Relaxed structures from a DFT study of Li on Zn's site next to a vacancy of Zn in ZnO (P63mc)

They can include metastable forms, forms that only their symmetry keeps from distorting, and reference structures, such as a clean host or a free molecule. Many lattices were held, and may come from another functional. Learned potentials proposed many of the starting structures, and made any amorphous part.

A supercell with the defect (1 Li, 70 O and 68 Zn atoms, charge -2, net moment 1 μB), relaxed in HSE06:
139
Lattice="0 11.2078 -5.2115 8.0885 -8.4059 -5.2115 -8.0885 -8.4059 -5.2115" pbc="T T T"
O 0.003 -9.349 -13.655
O -0.012 -3.721 -13.653
Zn 0.021 -7.458 -13.063
Zn 1.617 -4.693 -13.057
Zn -1.616 -4.667 -13.041
Zn -3.231 -1.86 -13.027
Zn -0.023 -1.857 -13.017
Zn 3.226 -1.859 -13.03
O -0.015 -13.069 -11.053
O -1.624 -10.272 -11.072
O -3.24 -7.47 -11.079
O -0.019 -7.476 -11.066
O -1.628 -4.675 -11.059
O -5.121 0.817 -11.132
O -1.498 0.84 -11.104
O 1.605 -10.282 -11.044
O 3.202 -7.506 -11.018
O 1.614 -4.674 -11.049
O -3.241 -1.887 -11.048
O 0.003 -1.9 -11.042
O 3.231 -1.848 -11.043
O 4.87 0.947 -11.048
O 1.635 0.953 -11.039
Zn 0.016 -14.956 -10.429
Zn -1.628 -12.139 -10.438
Zn 1.603 -12.149 -10.408
Zn -0.008 -9.335 -10.433
Zn -1.624 -6.545 -10.432
Zn 1.607 -6.547 -10.443
Zn -0.002 -3.753 -10.424
Zn -3.232 -3.748 -10.404
Zn 3.229 -3.731 -10.447
Zn -4.836 -0.981 -10.38
Zn -1.625 -0.909 -10.418
Zn 1.595 -0.917 -10.442
Zn 4.862 -0.926 -10.442
Zn -0.064 1.867 -10.434
Zn 3.246 1.882 -10.444
Zn 6.523 1.873 -10.447
Li -6.543 1.962 -10.355
O -1.633 -12.143 -8.472
O -3.237 -9.335 -8.48
O -0.007 -9.328 -8.467
O -4.862 -6.545 -8.469
O -1.617 -6.541 -8.468
O 4.857 -6.542 -8.507
O 3.229 -3.736 -8.452
O 1.616 -0.937 -8.454
O 4.854 -0.934 -8.457
O 3.242 1.877 -8.459
O 6.465 1.875 -8.459
O 4.85 4.678 -8.457
O 1.6 -12.127 -8.427
O 3.233 -9.351 -8.43
O 1.61 -6.54 -8.448
O -0.007 -3.753 -8.441
O -6.462 -3.745 -8.441
O -3.24 -3.749 -8.43
O 6.481 -3.739 -8.45
O -4.853 -0.953 -8.428
O -1.614 -0.964 -8.433
O -6.488 1.874 -8.428
O 0.012 1.873 -8.445
O -4.867 4.695 -8.422
O -1.602 4.69 -8.431
O 1.625 4.676 -8.447
O -3.244 1.858 -8.15
Zn -4.832 -10.238 -7.866
Zn 3.246 -7.465 -7.859
Zn 4.854 -4.687 -7.867
Zn -1.633 0.934 -7.862
Zn -4.88 0.964 -7.855
Zn -3.241 3.721 -7.871
Zn -1.635 -10.261 -7.774
Zn 1.592 -10.257 -7.8
Zn 4.864 -10.269 -7.817
Zn -3.239 -7.484 -7.762
Zn -0.013 -7.473 -7.814
Zn -4.852 -4.704 -7.784
Zn -1.624 -4.694 -7.793
Zn 1.616 -4.677 -7.825
Zn -6.474 -1.876 -7.807
Zn -3.232 -1.873 -7.794
Zn 0.002 -1.881 -7.826
Zn 3.235 -1.869 -7.839
Zn 6.475 -1.87 -7.837
Zn 1.618 0.938 -7.845
Zn 4.859 0.939 -7.844
Zn -0.004 3.733 -7.826
Zn 3.239 3.739 -7.822
Zn -1.604 6.548 -7.815
Zn 1.628 6.543 -7.818
O 3.243 -7.458 -5.865
O 6.463 -7.46 -5.861
O -3.246 -7.302 -5.886
O 4.848 -4.669 -5.875
O 3.239 -1.866 -5.857
O 1.631 0.937 -5.867
O -6.491 -7.452 -5.831
O 0.013 -7.46 -5.838
O -1.592 -4.651 -5.823
O 1.629 -4.668 -5.842
O -4.876 -4.649 -5.818
O -3.232 -1.885 -5.817
O 0.015 -1.874 -5.847
O -1.577 0.906 -5.824
O 0.012 3.734 -5.84
O 3.24 3.736 -5.846
O -3.232 3.776 -5.823
O 1.628 6.527 -5.837
O -1.599 6.55 -5.832
O 0.023 9.347 -5.834
Zn -3.234 1.863 -5.344
Zn -4.864 -6.599 -5.208
Zn -1.648 -6.574 -5.209
Zn 1.62 -6.541 -5.221
Zn 4.859 -6.531 -5.229
Zn -3.238 -3.772 -5.207
Zn 0.012 -3.733 -5.201
Zn 3.244 -3.733 -5.229
Zn -4.857 -0.95 -5.205
Zn -1.608 -0.945 -5.21
Zn 1.619 -0.922 -5.231
Zn 4.857 -0.925 -5.235
Zn 0.01 1.859 -5.217
Zn 3.237 1.864 -5.213
Zn -1.611 4.675 -5.226
Zn 1.622 4.661 -5.204
Zn 0.022 7.518 -5.217
O 1.627 -0.924 -3.266
O -3.231 -3.733 -3.22
O 0.018 -3.722 -3.224
O 3.242 -3.725 -3.246
O -1.604 -0.94 -3.229
O 0.012 1.865 -3.24
Zn 0.03 -1.847 -2.562
Zn -1.62 0.942 -2.639
Zn 1.627 0.925 -2.551
Zn 0.007 3.724 -2.605
